Relaxed structures from a DFT study of an O vacancy holding one H in amorphous In-W oxide (In:W = 14:1)

They can include metastable forms and reference structures, such as a clean host or a free molecule. Learned potentials proposed many of the starting structures, and made any amorphous part.

A periodic cell (HIn56O95W4, charge +1), relaxed in r2SCAN:
156
Lattice="12.6069 0 0 0 12.6069 0 0 0 12.6069" pbc="T T T"
O 4.497 3.825 0.109
In 2.185 11.488 0.063
In 6.637 3.143 0.173
O 1.308 9.556 0.198
O 8.262 1.756 0.444
O 12.093 4.727 0.459
In 1.518 5.351 0.472
O 5.407 1.341 0.605
In 10.891 12.58 0.819
O 11.154 2.084 0.984
O 1.748 3.217 0.993
O 9.412 4.271 1.002
In 10.703 6.183 0.992
O 12.053 7.776 1.024
O 8.793 8.624 1.009
O 8.975 11.638 0.977
In 7.031 12.569 1.002
O 6.718 6.575 1.212
O 2.628 0.565 1.257
In 4.871 5.651 1.281
O 5.915 10.72 1.27
O 0.01 11.588 1.347
In 3.683 2.279 1.462
O 2.947 6.417 1.547
In 2.772 8.53 1.481
In 6.669 8.617 1.711
O 6.276 4.057 2.032
O 2.822 10.619 1.982
In 12.393 9.649 2.105
In 12.536 3.225 2.231
In 8.039 5.294 2.325
In 9.29 2.256 2.35
O 4.707 8.547 2.592
O 0.918 5.087 2.734
O 9.807 6.364 2.81
In 1.508 12.29 2.831
O 10.417 0.351 2.971
O 7.65 0.588 2.973
In 8.957 11.368 3.03
O 1.215 8.462 3.13
In 4.561 10.746 3.076
O 10.505 9.857 3.156
O 7.751 9.5 3.342
O 0.789 1.617 3.382
O 3.761 3.053 3.394
O 4.659 5.681 3.632
O 10.885 3.001 3.709
In 9.424 8.125 3.736
O 8.165 3.635 3.773
In 2.711 4.934 3.844
In 0.244 6.748 3.888
O 7.38 6.629 3.975
O 0.285 10.889 3.987
O 3.209 0.024 4.088
In 5.81 3.854 4.097
In 11.607 1.173 4.51
In 4.262 7.647 4.552
O 5.762 11.478 4.696
O 3.528 9.681 4.781
In 2.579 1.906 4.906
O 11.312 7.877 4.877
In 7.183 0.72 4.972
O 2.245 6.773 4.955
O 12.05 5.174 5.054
In 11.038 10.418 5.13
In 1.483 9.61 5.183
O 8.896 11.251 5.26
O 5.852 2.272 5.373
In 9.593 3.592 5.367
In 7.158 9.975 5.365
O 6.022 8.173 5.539
O 2.339 3.893 5.61
O 9.113 1.572 5.678
W 7.409 6.594 5.795
O 8.617 8.212 5.792
In 3.774 11.695 5.901
O 0.585 1.753 5.998
O 6.169 5.19 5.959
O 8.982 5.6 5.979
O 11.25 12.34 5.994
In 11.053 6.335 6.407
O 1.736 11.334 6.37
In 0.418 3.875 6.466
H 11.866 9.936 6.589
O 3.541 1.183 6.732
O 4.142 7.081 6.945
O 6.977 0.273 7.013
O 0.985 8.572 6.978
In 9.442 0.104 7.144
O 10.902 3.729 7.059
In 0.405 0.016 7.168
In 2.096 6.87 7.156
In 5.513 1.877 7.436
O 7.088 9.925 7.502
O 4.22 10.502 7.491
O 0.353 5.8 7.573
O 7.003 7.08 7.609
In 5.01 5.393 7.771
In 5.308 8.741 7.855
O 10.41 7.417 8.005
In 8.601 8.559 8.04
O 7.126 3.066 8.219
O 10.025 10.08 8.189
O 4.173 3.532 8.347
In 12.02 9.036 8.336
O 11.348 0.784 8.434
In 2.628 2.04 8.526
O 0.91 3.28 8.523
In 6.662 11.658 8.718
O 1.725 0.121 8.908
In 11.305 2.901 8.944
O 4.966 0.43 9.021
O 8.76 5.076 9.086
O 8.633 12.415 9.127
O 2.725 6.26 9.261
In 3.423 11.246 9.254
O 5.966 5.019 9.572
In 0.767 5.384 9.636
W 7.64 3.872 9.743
O 4.954 7.641 9.651
O 5.493 10.246 9.674
O 2.669 9.133 9.764
O 12.241 10.622 9.763
In 10.237 6.429 9.865
O 12.239 7.488 9.909
O 8.334 7.7 10.075
In 10.072 10.928 10.071
In 12.399 0.121 10.184
O 11.384 4.727 10.169
O 9.273 2.808 10.317
O 3.306 2.192 10.632
O 6.68 2.348 10.744
In 3.953 4.302 10.65
W 3.32 7.729 10.677
O 12.101 2.265 10.828
In 8.47 0.902 11
In 6.457 6.679 10.97
O 8.335 10.185 10.997
In 4.969 0.906 11.107
O 1.838 4.399 11.163
O 3.823 11.636 11.336
O 10.443 12.594 11.32
O 6.719 12.266 11.446
O 7.41 4.749 11.489
O 4.441 6.188 11.619
O 1.808 7.091 11.616
O 10.592 9.335 11.561
O 1.049 0.291 11.721
In 1.423 2.322 11.734
In 12.595 8.499 11.668
In 5.622 10.301 11.716
W 8.869 8.638 11.828
O 9.747 6.861 11.876
In 10.688 3.434 11.998
O 6.784 8.508 12.063
O 3.956 8.74 12.107

A periodic cell (HIn56O95W4, charge +1), relaxed in HSE06:
156
Lattice="12.6069 0 0 0 12.6069 0 0 0 12.6069" pbc="T T T"
In 2.172 11.486 0.036
O 1.302 9.56 0.138
In 6.597 3.142 0.228
O 4.46 3.854 0.211
O 8.236 1.794 0.523
O 12.122 4.731 0.543
In 1.537 5.315 0.512
O 5.37 1.358 0.608
O 9.434 4.455 0.822
In 10.911 12.569 0.844
O 8.832 8.739 0.882
O 8.979 11.712 0.942
O 1.734 3.174 0.998
In 10.705 6.219 0.96
In 6.982 12.597 1.027
O 11.091 2.069 1.059
O 12.063 7.798 1.057
O 2.605 0.547 1.244
O 6.692 6.58 1.156
O 5.906 10.741 1.295
O 0.01 11.556 1.33
In 4.844 5.679 1.358
In 3.656 2.254 1.503
O 2.917 6.47 1.513
In 2.742 8.549 1.461
In 6.675 8.612 1.657
O 2.804 10.609 1.963
O 6.275 4.076 2.068
In 12.372 9.646 2.146
In 8.054 5.255 2.238
In 12.545 3.202 2.27
In 9.28 2.074 2.463
O 4.696 8.539 2.572
O 9.72 6.41 2.719
O 0.995 5.03 2.776
In 1.503 12.274 2.813
In 8.911 11.238 2.924
O 7.656 0.527 2.975
O 10.446 0.238 3.056
In 4.531 10.712 3.084
O 1.177 8.474 3.186
O 10.508 9.806 3.185
O 7.768 9.37 3.291
O 0.816 1.59 3.423
O 3.781 2.974 3.442
O 4.609 5.636 3.622
O 10.935 2.909 3.728
O 8.27 3.588 3.657
In 9.504 8.068 3.819
In 2.723 4.831 3.944
In 0.304 6.673 3.929
O 7.301 6.417 3.954
O 0.216 10.972 3.999
In 5.821 3.798 4.098
O 3.199 12.553 4.075
In 4.215 7.631 4.518
In 11.67 1.121 4.578
O 5.745 11.396 4.712
O 3.467 9.646 4.776
In 2.565 1.8 4.942
O 11.315 7.631 4.856
In 7.264 0.576 4.988
O 2.268 6.705 4.986
O 12.116 5.04 5.059
In 10.895 10.64 5.11
O 8.764 11.255 5.078
In 1.404 9.65 5.153
O 5.994 2.205 5.333
In 9.646 3.634 5.288
In 7.137 9.877 5.313
O 6.02 8.068 5.433
O 9.124 1.657 5.665
O 2.345 3.764 5.652
W 7.344 6.521 5.734
O 8.557 8.143 5.756
O 8.933 5.564 5.935
In 3.737 11.634 5.903
O 6.116 5.126 5.967
O 0.581 1.649 6.092
O 11.147 12.4 6.162
H 11.559 9.618 6.326
In 11.078 6.178 6.425
O 1.686 11.336 6.356
In 0.443 3.803 6.5
O 3.618 1.108 6.696
O 0.913 8.6 6.928
O 4.136 7.125 6.994
O 7.105 0.317 7.054
O 10.889 3.837 7.082
In 2.093 6.951 7.173
In 9.458 0.536 7.335
In 0.344 12.486 7.336
In 5.573 1.898 7.381
O 7.055 9.866 7.462
O 4.18 10.483 7.515
O 0.422 5.79 7.569
O 6.937 7.014 7.584
In 5.012 5.419 7.804
In 5.28 8.75 7.929
O 10.368 7.298 7.955
In 8.536 8.424 8.008
O 4.246 3.485 8.145
In 11.934 9.037 8.243
O 7.176 3.054 8.306
O 9.957 9.875 8.27
O 11.251 1.061 8.491
In 2.692 2.084 8.455
O 0.953 3.306 8.56
In 6.719 11.64 8.672
O 1.806 0.219 8.909
O 5.045 0.434 9.006
In 11.316 3.083 9.003
O 12.171 11.077 9.111
O 8.742 5.098 9.224
In 3.468 11.335 9.246
O 8.648 12.473 9.18
O 2.771 6.273 9.264
O 5.894 4.972 9.63
In 0.86 5.385 9.622
O 4.971 7.653 9.712
O 5.535 10.291 9.675
W 7.619 3.884 9.823
In 10.289 6.47 9.846
O 12.261 7.629 9.837
O 2.703 9.143 9.77
In 10.108 11.011 9.954
O 8.296 7.704 10.126
In 12.335 0.313 10.205
O 11.474 4.827 10.195
O 9.263 2.846 10.412
O 3.385 2.266 10.6
W 3.321 7.758 10.697
O 6.701 2.35 10.814
In 3.997 4.347 10.764
O 12.133 2.373 10.899
O 8.39 10.271 10.949
In 5.003 0.926 11.081
In 8.485 0.918 11.089
In 6.443 6.7 11.08
O 1.881 4.416 11.196
O 10.474 0.006 11.329
O 3.831 11.67 11.328
O 10.677 9.471 11.408
O 6.727 12.29 11.503
O 7.32 4.757 11.55
O 1.798 7.092 11.579
O 1.071 0.311 11.67
In 1.497 2.337 11.713
O 4.433 6.225 11.674
In 12.56 8.418 11.712
W 8.922 8.738 11.73
In 5.616 10.338 11.718
O 9.958 7.041 11.808
In 10.695 3.446 12.079
O 6.807 8.586 12.05
O 3.953 8.771 12.109

A periodic cell (HIn56O95W4, charge +1), relaxed in r2SCAN:
156
Lattice="12.6069 0 0 0 12.6069 0 0 0 12.6069" pbc="T T T"
In 2.119 11.415 0
In 6.607 3.118 0.188
O 4.459 3.805 0.167
O 1.189 9.449 0.244
O 8.258 1.771 0.453
O 12.095 4.68 0.509
In 1.529 5.287 0.509
O 5.388 1.323 0.594
In 10.912 12.564 0.812
O 9.395 4.342 0.932
O 11.127 2.071 0.992
O 1.747 3.162 1.024
O 8.891 8.35 0.999
O 8.988 11.651 0.968
In 7.041 12.59 1
O 2.542 0.586 1.116
In 10.667 6.112 1.057
O 6.68 6.539 1.148
O 5.882 10.81 1.309
In 4.818 5.62 1.364
O 0.038 11.594 1.353
In 3.677 2.233 1.495
O 12.156 7.554 1.486
In 2.768 8.541 1.488
O 2.908 6.438 1.583
In 6.654 8.62 1.681
O 2.811 10.648 1.913
O 6.251 4.03 2.056
In 12.389 9.668 2.125
In 12.537 3.19 2.253
In 7.995 5.265 2.32
In 9.298 2.199 2.375
O 4.709 8.557 2.572
O 0.979 5.03 2.719
In 1.497 12.313 2.776
O 9.759 6.263 2.895
O 10.455 0.329 2.983
O 7.679 0.627 2.958
In 4.547 10.812 3.044
In 8.968 11.361 3.002
O 10.493 9.853 3.132
O 1.305 8.593 3.183
O 7.745 9.454 3.265
O 0.787 1.589 3.43
O 3.762 3.002 3.428
O 4.655 5.638 3.65
In 0.223 6.816 3.623
O 10.921 2.984 3.711
O 8.185 3.61 3.736
In 9.426 8.1 3.668
In 2.696 4.916 3.903
O 7.273 6.557 3.994
O 0.193 10.945 4.049
O 3.216 12.588 4.018
In 5.786 3.798 4.109
In 4.285 7.674 4.512
In 11.576 1.114 4.589
O 5.786 11.504 4.708
O 11.345 7.907 4.78
O 3.59 9.73 4.753
In 2.541 1.844 4.913
O 2.322 6.819 4.9
In 7.295 0.635 4.985
O 12.241 5.232 4.957
In 1.531 9.681 5.092
O 8.788 11.31 5.141
In 11 10.332 5.158
In 9.614 3.648 5.299
In 7.145 9.942 5.301
O 5.999 2.242 5.375
O 9.281 1.604 5.609
O 2.372 3.832 5.634
O 6.006 8.155 5.576
O 8.608 8.224 5.675
W 7.326 6.545 5.81
O 8.918 5.604 5.943
In 3.83 11.699 5.886
O 0.555 1.679 6.054
O 6.064 5.233 6.092
O 11.207 12.217 6.107
In 11.134 6.288 6.262
In 0.459 3.871 6.446
O 1.798 11.323 6.38
O 3.603 1.154 6.678
O 0.807 8.667 6.836
H 10.77 9.709 6.848
O 10.938 3.916 6.979
In 2.052 7.028 7.013
O 7.163 0.386 7.08
O 4.097 7.204 7.067
In 0.374 12.488 7.242
In 9.495 0.381 7.26
In 5.569 1.93 7.42
O 7.242 9.963 7.471
O 4.346 10.519 7.482
O 0.499 5.826 7.557
O 7.114 7.169 7.648
In 8.754 8.542 7.802
In 4.797 5.452 7.945
O 10.47 7.262 7.856
In 5.425 8.749 7.963
O 7.197 3.1 8.238
O 4.222 3.458 8.255
O 11.246 1.081 8.378
In 12 8.978 8.367
In 2.644 2.06 8.475
O 0.936 3.32 8.503
In 6.711 11.668 8.673
O 1.752 0.169 8.887
In 11.298 3.104 8.927
O 5.014 0.421 8.983
O 12 11.05 9.031
O 8.732 12.296 9.15
O 8.758 5.155 9.178
In 3.472 11.27 9.202
O 2.987 6.04 9.374
O 9.979 9.11 9.352
O 5.926 4.996 9.649
In 0.885 5.391 9.622
O 2.728 9.041 9.688
O 5.59 10.24 9.666
W 7.609 3.948 9.768
In 10.319 6.527 9.818
O 12.431 7.532 9.836
O 5.049 7.634 9.788
In 12.309 0.33 10.094
O 11.452 4.819 10.146
In 10.124 10.964 10.185
O 9.29 2.862 10.336
O 3.321 2.197 10.617
O 6.699 2.337 10.732
In 3.918 4.336 10.744
O 8.384 7.418 10.654
W 3.376 7.714 10.713
O 12.161 2.354 10.824
In 8.466 0.958 10.99
In 4.976 0.914 11.072
O 1.811 4.345 11.214
O 8.409 10.245 11.247
O 10.456 0.086 11.32
In 6.477 6.673 11.324
O 3.803 11.616 11.289
O 6.728 12.288 11.428
O 0.963 0.189 11.633
O 7.391 4.7 11.573
O 1.824 7.034 11.591
In 5.64 10.348 11.723
In 1.471 2.221 11.788
O 4.449 6.205 11.77
O 10.544 7.127 11.835
In 12.482 8.204 11.843
W 9.069 8.699 11.865
O 10.796 9.614 11.903
In 10.706 3.436 12.002
O 3.904 8.787 12.121
O 6.766 8.644 12.182

A periodic cell (HIn56O95W4, charge +1), relaxed in HSE06:
156
Lattice="12.6069 0 0 0 12.6069 0 0 0 12.6069" pbc="T T T"
In 2.187 11.473 0.021
O 1.333 9.54 0.117
In 6.622 3.161 0.236
O 4.462 3.853 0.241
O 8.253 1.797 0.537
O 5.388 1.368 0.616
O 12.105 4.72 0.592
In 1.518 5.299 0.564
O 9.429 4.445 0.867
O 8.856 8.715 0.905
In 10.906 12.566 0.863
In 6.998 0.003 1.031
In 10.695 6.222 0.979
O 8.982 11.7 0.953
O 11.096 2.061 1.099
O 1.735 3.164 1.069
O 12.096 7.779 1.06
O 2.59 0.569 1.206
O 6.718 6.584 1.204
O 5.915 10.755 1.3
O 0.012 11.543 1.314
In 4.857 5.692 1.365
In 3.678 2.254 1.527
O 2.911 6.484 1.506
In 2.732 8.558 1.481
In 6.687 8.617 1.663
O 2.809 10.624 1.951
O 6.286 4.074 2.086
In 12.346 9.645 2.142
In 12.541 3.203 2.311
In 8.056 5.264 2.289
In 9.286 2.085 2.487
O 4.697 8.549 2.558
O 9.73 6.408 2.748
O 0.995 5.04 2.799
In 1.502 12.287 2.793
In 8.903 11.23 2.933
O 7.665 0.532 2.981
O 10.448 0.236 3.081
In 4.537 10.736 3.075
O 1.168 8.499 3.184
O 10.495 9.793 3.192
O 7.755 9.373 3.306
O 0.816 1.582 3.448
O 3.792 2.967 3.467
O 4.611 5.635 3.622
O 8.271 3.588 3.691
O 10.942 2.927 3.777
In 0.3 6.693 3.923
In 9.478 8.06 3.855
In 2.726 4.823 3.959
O 7.299 6.426 4.012
O 0.198 10.996 3.985
O 3.211 12.55 4.048
In 5.818 3.8 4.114
In 4.234 7.646 4.489
In 11.669 1.123 4.607
O 5.753 11.394 4.719
O 3.473 9.657 4.755
O 2.291 6.729 4.945
O 11.301 7.606 4.859
In 7.285 0.555 4.996
In 2.573 1.788 4.961
O 12.211 5.075 5.123
In 1.409 9.691 5.119
In 10.888 10.658 5.105
O 8.756 11.26 5.083
O 6.039 2.207 5.334
In 9.619 3.619 5.335
In 7.132 9.861 5.333
O 5.985 8.066 5.491
O 9.153 1.637 5.68
O 2.367 3.763 5.673
W 7.306 6.492 5.804
O 8.543 8.145 5.775
In 3.76 11.632 5.896
O 6.053 5.148 6.038
O 8.902 5.54 5.994
O 0.593 1.651 6.113
O 11.163 12.393 6.19
H 11.482 9.58 6.306
O 1.698 11.362 6.328
In 11.069 6.162 6.433
In 0.473 3.791 6.546
O 3.649 1.081 6.684
O 0.879 8.632 6.875
O 7.128 0.311 7.064
O 10.909 3.872 7.103
In 2.06 6.994 7.07
O 4.083 7.146 7.06
In 9.474 0.529 7.36
In 5.611 1.894 7.373
In 0.367 12.487 7.353
O 7.062 9.88 7.479
O 4.18 10.471 7.512
O 0.511 5.804 7.646
O 6.96 7.052 7.62
In 4.851 5.413 7.912
O 10.389 7.309 7.947
In 8.556 8.437 8.011
In 5.289 8.747 7.953
O 4.286 3.413 8.116
In 11.932 9.074 8.228
O 7.247 3.025 8.308
O 9.957 9.897 8.294
O 11.253 1.103 8.501
In 2.736 2.057 8.482
O 0.986 3.278 8.587
In 6.742 11.64 8.687
O 1.846 0.201 8.908
O 5.064 0.435 9.016
In 11.281 3.112 9.05
O 12.171 11.115 9.097
O 8.784 5.104 9.24
In 3.514 11.355 9.237
O 8.662 12.477 9.201
O 3.049 5.949 9.391
O 5.938 4.939 9.627
In 0.973 5.287 9.643
O 5.053 7.617 9.735
O 2.758 8.977 9.678
O 5.54 10.29 9.678
W 7.628 3.904 9.812
In 10.348 6.488 9.846
O 12.249 7.714 9.825
In 10.117 11.016 9.986
O 8.337 7.715 10.149
In 12.319 0.346 10.21
O 11.544 4.859 10.196
O 9.311 2.864 10.43
O 3.4 2.273 10.63
W 3.397 7.704 10.727
O 6.743 2.358 10.821
In 3.967 4.38 10.816
O 12.145 2.383 10.939
O 8.397 10.273 10.973
In 5.021 0.944 11.091
In 8.498 0.946 11.092
In 6.514 6.694 11.097
O 10.477 0.018 11.347
O 1.855 4.362 11.297
O 3.849 11.662 11.324
O 1.82 7.031 11.489
O 10.694 9.501 11.462
O 6.738 12.3 11.505
O 1.077 0.281 11.648
O 7.358 4.76 11.57
In 12.582 8.405 11.708
In 5.654 10.35 11.72
In 1.511 2.293 11.789
O 4.529 6.233 11.755
O 10.003 7.048 11.814
W 8.954 8.744 11.752
In 10.694 3.437 12.121
O 6.827 8.595 12.074
O 3.954 8.774 12.098

A periodic cell (HIn56O95W4, net moment 1 μB), relaxed in r2SCAN:
156
Lattice="12.6069 0 0 0 12.6069 0 0 0 12.6069" pbc="T T T"
O 4.539 3.814 0.115
In 2.107 11.467 0.1
In 6.669 3.088 0.234
O 1.054 9.593 0.205
O 8.309 1.741 0.422
O 11.995 4.741 0.44
In 1.462 5.333 0.459
O 5.424 1.336 0.671
O 8.957 8.227 0.8
In 10.44 6.24 0.851
In 10.88 12.533 0.853
O 11.084 2.082 0.986
O 1.751 3.17 0.957
O 9.333 4.376 1.011
O 6.741 6.531 1.072
O 9 11.589 1.126
In 7.091 12.556 1.054
O 5.964 10.743 1.228
In 4.895 5.584 1.34
O 11.973 7.608 1.347
In 2.683 8.386 1.27
O 2.767 0.444 1.37
In 3.669 2.262 1.478
In 6.871 8.646 1.594
O 0.041 11.692 1.573
O 2.947 6.242 1.659
O 2.77 10.486 1.945
O 6.347 4.031 2.065
In 12.439 9.667 2.093
In 12.517 3.155 2.159
In 9.258 2.237 2.408
O 4.846 8.443 2.375
In 8.042 5.342 2.463
O 0.867 4.98 2.655
O 9.93 6.39 2.908
O 1.257 8.261 2.92
In 4.601 10.592 2.857
O 10.449 0.45 2.999
O 7.681 0.728 2.984
In 1.638 12.252 2.959
In 9.075 11.46 3.204
In 12.372 6.621 3.303
O 7.894 9.482 3.264
O 10.683 10.047 3.3
O 0.875 1.637 3.352
O 3.699 3.083 3.409
O 4.767 5.577 3.54
In 2.699 5.062 3.682
In 9.599 8.263 3.738
O 10.92 3.039 3.765
O 8.203 3.632 3.805
O 7.279 6.685 3.981
In 5.866 3.826 4.139
O 0.72 10.697 4.195
In 4.693 7.571 4.288
O 3.116 0.036 4.412
O 5.831 11.404 4.358
In 11.738 1.227 4.461
O 11.588 8.039 4.66
O 3.765 9.691 4.67
O 2.728 6.926 4.766
In 1.846 8.994 4.809
In 7.154 0.656 5.01
In 2.684 2.023 5
O 12.257 5.359 5.047
In 7.153 9.964 5.288
O 8.547 11.545 5.283
O 5.78 2.232 5.39
In 9.577 3.56 5.423
In 11.64 10.347 5.355
O 2.367 4.188 5.641
O 5.991 8.249 5.693
O 8.609 8.237 5.677
In 4.237 11.629 5.833
O 8.852 1.643 5.942
O 6.205 5.181 5.871
O 8.961 5.528 5.912
W 7.54 6.591 5.853
O 11.323 12.39 5.864
O 0.718 1.735 5.992
H 10.454 9.533 6.286
In 0.379 3.846 6.422
In 11.804 6.84 6.383
O 1.138 8.073 6.608
In 2.424 6.285 6.753
O 6.07 12.534 6.761
O 3.448 1.349 6.865
O 10.969 3.534 6.96
In 9.591 0.16 7.199
O 0.397 10.607 7.198
In 0.363 0.072 7.253
O 4.27 6.885 7.295
O 3.87 10.352 7.424
In 5.426 1.869 7.485
O 7.2 9.88 7.508
O 0.618 5.689 7.573
O 7.066 6.96 7.606
O 10.336 7.263 7.654
In 9.178 9.039 7.703
In 5.411 5.239 7.824
In 5.365 8.701 7.849
O 9.941 10.955 8.143
O 6.861 3.269 8.25
O 11.344 0.919 8.436
In 0.822 9.039 8.439
O 0.853 3.25 8.538
O 4.043 3.726 8.52
In 2.59 2.102 8.63
In 6.672 11.67 8.632
O 1.69 0.109 8.93
O 8.218 0.369 8.899
In 11.248 3.022 8.946
O 4.894 0.471 9.105
O 8.706 5.06 9.092
In 3.476 11.336 9.247
O 2.661 6.428 9.53
In 0.75 5.435 9.641
In 10.21 6.583 9.589
O 5.441 10.314 9.576
O 12.584 7.63 9.722
O 9.875 8.754 9.708
W 7.61 3.902 9.839
O 5.962 5.111 9.828
O 4.949 7.806 9.834
O 2.51 9.21 9.758
O 11.355 4.862 10.017
In 10.344 10.81 10.156
In 12.258 0.297 10.261
O 9.266 2.836 10.329
O 8.242 7.263 10.629
O 3.273 2.187 10.71
In 3.967 4.331 10.677
W 3.329 7.738 10.67
O 6.637 2.345 10.763
In 8.39 0.883 10.93
O 12.055 2.367 10.853
O 8.409 10.312 11.038
O 1.827 4.434 11.143
In 4.952 0.914 11.181
O 10.346 0.031 11.337
In 6.428 6.643 11.39
O 3.763 11.656 11.364
O 6.683 12.261 11.498
O 7.519 4.647 11.584
O 10.534 7.125 11.611
W 8.967 8.691 11.607
In 1.393 2.366 11.7
O 4.349 6.253 11.737
In 5.57 10.346 11.684
O 0.951 0.32 11.801
In 12.406 8.261 11.778
O 1.797 7.195 11.944
O 10.768 9.663 11.934
In 10.589 3.446 12.031
O 6.816 8.696 12.072
O 3.869 8.873 12.118

A periodic cell (HIn56O95W4, net moment 1 μB), relaxed in HSE06:
156
Lattice="12.6069 0 0 0 12.6069 0 0 0 12.6069" pbc="T T T"
In 2.132 11.487 0.099
O 4.536 3.846 0.152
O 1.016 9.648 0.185
In 6.655 3.086 0.263
O 11.985 4.731 0.445
O 8.3 1.763 0.466
In 1.431 5.343 0.467
O 5.406 1.351 0.664
O 8.965 8.213 0.745
In 10.443 6.273 0.817
O 1.74 3.153 0.948
In 10.873 12.533 0.884
O 11.057 2.077 1.031
O 9.337 4.454 0.964
O 6.749 6.515 1.073
O 9.005 11.601 1.134
In 7.088 12.561 1.057
In 2.615 8.363 1.218
O 5.993 10.728 1.204
O 11.967 7.616 1.333
O 2.795 0.412 1.427
In 4.904 5.598 1.367
In 3.651 2.255 1.482
In 6.905 8.624 1.565
O 0.035 11.706 1.596
O 2.944 6.217 1.658
O 2.775 10.454 1.927
O 6.366 4.036 2.091
In 12.436 9.672 2.083
In 12.521 3.135 2.168
O 4.9 8.397 2.365
In 9.252 2.175 2.454
In 8.078 5.317 2.463
O 0.843 4.97 2.662
In 4.619 10.503 2.792
O 9.944 6.414 2.895
O 1.237 8.246 2.886
O 10.443 0.422 3.037
O 7.679 0.685 2.978
In 1.658 12.229 2.99
O 7.925 9.416 3.242
In 9.089 11.408 3.187
In 12.331 6.599 3.298
O 10.703 10.025 3.302
O 0.871 1.61 3.355
O 3.681 3.06 3.419
O 4.748 5.547 3.546
In 2.684 5.048 3.659
O 10.941 3.001 3.791
O 8.257 3.603 3.786
In 9.64 8.254 3.782
O 7.27 6.581 4.007
In 5.87 3.821 4.146
O 0.726 10.674 4.202
In 4.686 7.542 4.266
O 5.819 11.319 4.303
In 11.759 1.204 4.473
O 3.034 0.026 4.551
O 3.739 9.645 4.623
O 2.725 6.913 4.737
O 11.629 8.039 4.67
In 1.826 8.949 4.764
In 7.192 0.594 4.992
In 2.667 2.042 5.024
O 12.207 5.363 5.064
In 7.162 9.904 5.244
O 8.529 11.487 5.229
O 5.889 2.204 5.35
In 9.589 3.52 5.432
In 11.669 10.37 5.392
O 2.316 4.218 5.611
O 5.983 8.216 5.659
O 8.598 8.17 5.67
In 4.254 11.498 5.757
O 6.143 5.157 5.906
W 7.508 6.535 5.863
O 11.355 12.403 5.9
O 8.862 1.599 5.959
O 0.726 1.747 6.011
O 8.887 5.446 5.968
H 10.39 9.553 6.191
In 0.353 3.854 6.43
In 11.842 6.862 6.397
O 1.164 8.087 6.598
In 2.433 6.265 6.711
O 6.058 12.467 6.706
O 3.523 1.64 6.892
O 10.964 3.485 6.974
In 9.642 0.189 7.248
O 0.369 10.624 7.245
In 0.397 0.095 7.297
O 4.235 6.909 7.311
In 5.517 1.798 7.416
O 3.907 10.346 7.423
O 7.196 9.849 7.471
O 0.646 5.699 7.561
O 7.029 6.949 7.594
O 10.342 7.258 7.634
In 9.181 9.029 7.67
In 5.363 8.694 7.82
In 5.359 5.264 7.865
O 9.911 10.95 8.125
O 6.772 3.258 8.297
In 0.894 9.051 8.43
O 11.369 0.928 8.475
In 2.623 2.22 8.646
O 0.827 3.265 8.556
O 3.852 4.008 8.648
In 6.702 11.644 8.584
O 1.809 0.164 8.86
O 8.22 0.358 8.905
In 11.256 3.041 8.973
O 4.959 0.487 9.082
O 8.694 5.01 9.097
In 3.521 11.388 9.227
In 0.748 5.462 9.625
O 2.584 6.55 9.588
In 10.178 6.574 9.562
O 5.468 10.348 9.572
O 12.605 7.695 9.704
O 9.841 8.747 9.671
O 5.996 5.143 9.838
O 4.931 7.85 9.816
O 2.532 9.28 9.774
W 7.568 3.906 9.858
O 11.37 4.901 9.962
In 10.318 10.811 10.133
In 12.215 0.307 10.324
O 9.256 2.845 10.369
O 8.243 7.243 10.625
O 3.297 2.223 10.722
In 3.939 4.391 10.744
W 3.349 7.8 10.667
O 6.652 2.341 10.788
In 8.386 0.898 10.938
O 12.032 2.381 10.893
O 8.398 10.295 11.017
In 4.969 0.927 11.162
O 1.8 4.472 11.157
O 10.322 0.024 11.365
In 6.446 6.635 11.42
O 3.792 11.681 11.358
O 6.701 12.285 11.527
O 7.488 4.626 11.598
O 10.547 7.139 11.568
W 8.973 8.681 11.567
In 1.394 2.401 11.671
O 4.359 6.299 11.726
In 5.603 10.363 11.667
O 1.014 0.348 11.759
In 12.408 8.287 11.751
O 10.748 9.654 11.878
O 1.788 7.236 12.007
In 10.554 3.429 12.081
O 6.82 8.689 12.053
O 3.857 8.905 12.129
